Relaxed structures: P21 HfZrO4(001) [ferroelectric hafnia (100)] on P21/c TaON(100)

1 cell of HfZrO4(001) on 1 of TaON(100), with [100] along [010]; the film is strained by +2.2% and −0.2% in the plane and −0.4% along its normal. The learned potential PET-MAD placed the film on the substrate, for up to three pairs of terminations. DFT then relaxed up to 6 Å on each side of the interface, with the rest of the substrate held and the rest of the film rigid, and the same atoms of each slab alone.

The interface (8 Hf, 16 N, 48 O, 16 Ta and 8 Zr atoms), relaxed in r2SCAN+rVV10:
96
Lattice="5.0313 0 0 0 5.1739 0 0 0 53.76" pbc="T T F"
O 1.169 0.209 6.931
O 1.349 2.797 6.931
Ta 2.158 1.401 8.073
Ta 0.357 3.987 8.076
N 3.767 0.172 8.664
N 3.779 2.757 8.666
N 1.295 0.059 9.418
N 1.22 2.645 9.419
Ta 4.754 1.399 10.033
Ta 2.793 3.986 10.031
O 3.395 2.288 11.159
O 4.152 4.875 11.158
O 0.858 1.373 11.812
O 1.659 3.96 11.81
Ta 2.291 2.242 12.915
Ta 0.225 4.829 12.915
N 3.742 0.995 13.647
N 3.805 3.582 13.647
N 1.29 0.886 14.206
N 1.226 3.473 14.206
Ta 4.807 2.226 14.937
Ta 2.74 4.813 14.937
O 4.168 0.496 16.061
O 3.379 3.083 16.061
O 0.864 2.208 16.679
O 1.652 4.795 16.679
Ta 0.225 0.478 17.803
Ta 2.291 3.065 17.803
N 3.742 1.818 18.535
N 3.805 4.405 18.535
N 1.29 1.709 19.094
N 1.226 4.296 19.094
Ta 2.74 0.463 19.825
Ta 4.807 3.049 19.825
O 4.161 1.327 20.95
O 3.389 3.915 20.952
O 1.646 0.437 21.564
O 0.871 3.024 21.567
Ta 0.223 1.295 22.689
Ta 2.292 3.882 22.69
N 3.802 0.067 23.426
N 3.739 2.645 23.427
N 1.273 2.519 23.988
N 1.236 5.107 23.972
Ta 2.727 1.295 24.72
Ta 4.818 3.881 24.708
O 3.478 4.809 25.847
O 4.002 2.27 25.895
O 1.593 1.197 26.457
O 0.827 3.842 26.471
Hf 2.378 4.727 27.546
Hf 0.194 2.145 27.552
O 3.67 1.012 28.287
O 1.453 3.271 28.81
O 1.239 0.689 28.935
O 3.933 3.549 29.005
Zr 2.707 1.912 29.908
Zr 0.314 4.482 30.257
O 4.367 1.142 30.828
O 1.713 3.225 31.322
O 1.706 0.619 31.496
O 4.339 3.723 31.99
Hf 0.332 1.903 32.521
Hf 2.663 4.49 32.859
O 3.684 1.141 33.389
O 1.3 3.192 33.89
O 1.309 0.602 34.081
O 3.654 3.742 34.596
Zr 2.673 1.887 35.139
Zr 0.318 4.474 35.469
O 4.368 1.152 36.012
O 1.684 3.188 36.527
O 1.691 0.602 36.717
O 4.338 3.723 37.217
Hf 0.33 1.903 37.748
Hf 2.662 4.49 38.087
O 3.683 1.141 38.616
O 1.298 3.192 39.117
O 1.308 0.602 39.308
O 3.653 3.742 39.823
Zr 2.672 1.887 40.366
Zr 0.317 4.474 40.696
O 4.367 1.152 41.239
O 1.669 3.195 41.692
O 1.677 0.601 42.036
O 4.305 3.658 42.422
Hf 0.312 1.923 43.001
Hf 2.697 4.484 43.321
O 3.825 0.971 43.924
O 1.386 3.183 44.234
O 1.432 0.579 44.784
O 3.797 3.512 45.034
Zr 2.726 1.934 45.731
Zr 0.286 4.462 45.88
O 4.03 0.711 46.651
O 1.459 3.153 46.824

The strained slab of P21 HfZrO4(001) [ferroelectric hafnia (100)] alone (8 Hf, 32 O and 8 Zr atoms), relaxed in r2SCAN+rVV10:
48
Lattice="5.0313 0 0 0 5.1739 0 0 0 33.6" pbc="T T F"
O 1.508 0.517 6.596
O 4.056 3.255 6.806
Hf 0.323 1.822 7.509
Hf 2.755 4.489 7.695
O 3.86 0.876 8.374
O 1.422 3.135 8.59
O 1.426 0.575 9.16
O 3.771 3.599 9.503
Zr 2.707 1.885 10.1
Zr 0.305 4.508 10.392
O 4.357 1.114 10.986
O 1.666 3.193 11.393
O 1.695 0.618 11.722
O 4.344 3.726 12.175
Hf 0.336 1.906 12.706
Hf 2.667 4.493 13.044
O 3.689 1.144 13.574
O 1.304 3.195 14.075
O 1.313 0.605 14.266
O 3.659 3.745 14.781
Zr 2.677 1.889 15.324
Zr 0.322 4.476 15.653
O 4.372 1.155 16.196
O 1.688 3.191 16.711
O 1.696 0.605 16.902
O 4.343 3.726 17.402
Hf 0.335 1.906 17.933
Hf 2.666 4.493 18.271
O 3.688 1.144 18.801
O 1.303 3.195 19.302
O 1.312 0.605 19.493
O 3.658 3.745 20.008
Zr 2.676 1.889 20.551
Zr 0.321 4.476 20.88
O 4.371 1.155 21.424
O 1.673 3.198 21.877
O 1.681 0.604 22.221
O 4.309 3.66 22.607
Hf 0.316 1.926 23.185
Hf 2.701 4.486 23.506
O 3.83 0.974 24.109
O 1.39 3.185 24.419
O 1.437 0.581 24.969
O 3.802 3.515 25.219
Zr 2.73 1.936 25.916
Zr 0.291 4.464 26.065
O 4.034 0.714 26.836
O 1.463 3.156 27.009

The interface (8 Hf, 16 N, 48 O, 16 Ta and 8 Zr atoms), relaxed in r2SCAN+rVV10:
96
Lattice="5.0313 0 0 0 5.1739 0 0 0 53.76" pbc="T T F"
O 1.169 0.209 6.925
O 1.349 2.797 6.924
Ta 2.158 1.401 8.067
Ta 0.357 3.987 8.07
N 3.767 0.172 8.658
N 3.779 2.757 8.66
N 1.295 0.059 9.412
N 1.22 2.645 9.413
Ta 4.754 1.399 10.027
Ta 2.793 3.986 10.025
O 3.395 2.288 11.152
O 4.152 4.875 11.152
O 0.858 1.373 11.805
O 1.659 3.96 11.804
Ta 2.291 2.242 12.909
Ta 0.225 4.829 12.909
N 3.742 0.995 13.64
N 3.805 3.582 13.64
N 1.29 0.886 14.2
N 1.226 3.473 14.2
Ta 4.807 2.226 14.931
Ta 2.74 4.813 14.931
O 4.168 0.496 16.055
O 3.379 3.083 16.055
O 0.864 2.208 16.673
O 1.652 4.795 16.673
Ta 0.225 0.478 17.797
Ta 2.291 3.065 17.797
N 3.742 1.818 18.528
N 3.805 4.405 18.528
N 1.29 1.709 19.087
N 1.226 4.296 19.087
Ta 2.74 0.463 19.819
Ta 4.807 3.049 19.819
O 4.158 1.329 20.947
O 3.388 3.916 20.945
O 1.643 0.438 21.558
O 0.872 3.026 21.555
Ta 0.225 1.298 22.685
Ta 2.291 3.885 22.684
N 3.807 0.064 23.423
N 3.745 2.659 23.42
N 1.278 2.521 23.967
N 1.245 5.108 23.984
Ta 2.732 1.3 24.704
Ta 4.818 3.887 24.717
O 4.026 2.278 25.855
O 3.595 4.911 25.909
O 0.937 3.762 26.441
O 1.67 1.235 26.46
Zr 0.123 2.103 27.558
Zr 2.322 4.703 27.553
O 3.898 3.61 28.293
O 1.078 0.65 28.831
O 1.275 3.238 28.961
O 3.634 0.957 29.088
Hf 4.847 4.475 29.923
Hf 2.185 1.871 30.28
O 3.205 3.681 30.835
O 0.782 0.602 31.322
O 0.818 3.176 31.496
O 3.169 1.134 32.001
Zr 2.187 4.452 32.543
Zr 4.864 1.866 32.873
O 3.882 3.718 33.416
O 1.198 0.58 33.931
O 1.206 3.168 34.121
O 3.853 1.115 34.622
Hf 4.876 4.469 35.153
Hf 2.176 1.882 35.491
O 3.198 3.707 36.02
O 0.813 0.584 36.522
O 0.822 3.168 36.712
O 3.167 1.134 37.228
Zr 2.186 4.452 37.771
Zr 4.863 1.866 38.1
O 3.881 3.718 38.643
O 1.197 0.58 39.158
O 1.204 3.168 39.349
O 3.851 1.115 39.849
Hf 4.875 4.469 40.38
Hf 2.175 1.882 40.718
O 3.196 3.707 41.248
O 0.822 0.597 41.698
O 0.844 3.174 42.032
O 3.194 1.085 42.438
Zr 2.209 4.488 43.033
Zr 4.838 1.865 43.324
O 3.755 3.559 43.936
O 1.076 0.545 44.262
O 1.085 3.116 44.841
O 3.679 0.852 45.055
Hf 4.79 4.474 45.736
Hf 2.196 1.816 45.923
O 3.487 3.234 46.642
O 1.002 0.507 46.834

The strained slab of P21 HfZrO4(001) [ferroelectric hafnia (100)] alone (8 Hf, 32 O and 8 Zr atoms), relaxed in r2SCAN+rVV10:
48
Lattice="5.0313 0 0 0 5.1739 0 0 0 33.6" pbc="T T F"
O 1.044 3.124 6.596
O 3.497 0.699 6.784
Zr 2.216 4.428 7.532
Zr 4.811 1.91 7.687
O 3.744 3.495 8.382
O 1.075 0.547 8.628
O 1.121 3.157 9.181
O 3.723 0.965 9.504
Hf 4.835 4.455 10.09
Hf 2.19 1.895 10.416
O 3.22 3.645 10.991
O 0.826 0.572 11.38
O 0.826 3.17 11.72
O 3.162 1.133 12.176
Zr 2.181 4.451 12.719
Zr 4.857 1.864 13.048
O 3.876 3.717 13.591
O 1.192 0.578 14.106
O 1.199 3.166 14.297
O 3.846 1.114 14.797
Hf 4.87 4.467 15.328
Hf 2.17 1.881 15.666
O 3.191 3.706 16.196
O 0.806 0.583 16.697
O 0.816 3.166 16.888
O 3.161 1.133 17.403
Zr 2.18 4.451 17.946
Zr 4.856 1.864 18.275
O 3.874 3.717 18.818
O 1.19 0.578 19.334
O 1.198 3.166 19.524
O 3.845 1.114 20.024
Hf 4.868 4.467 20.555
Hf 2.169 1.881 20.893
O 3.19 3.706 21.423
O 0.815 0.595 21.873
O 0.837 3.172 22.207
O 3.187 1.084 22.613
Zr 2.202 4.487 23.208
Zr 4.832 1.864 23.499
O 3.748 3.557 24.111
O 1.069 0.543 24.437
O 1.078 3.114 25.016
O 3.673 0.851 25.23
Hf 4.783 4.472 25.912
Hf 2.19 1.815 26.098
O 3.481 3.233 26.817
O 0.995 0.505 27.009
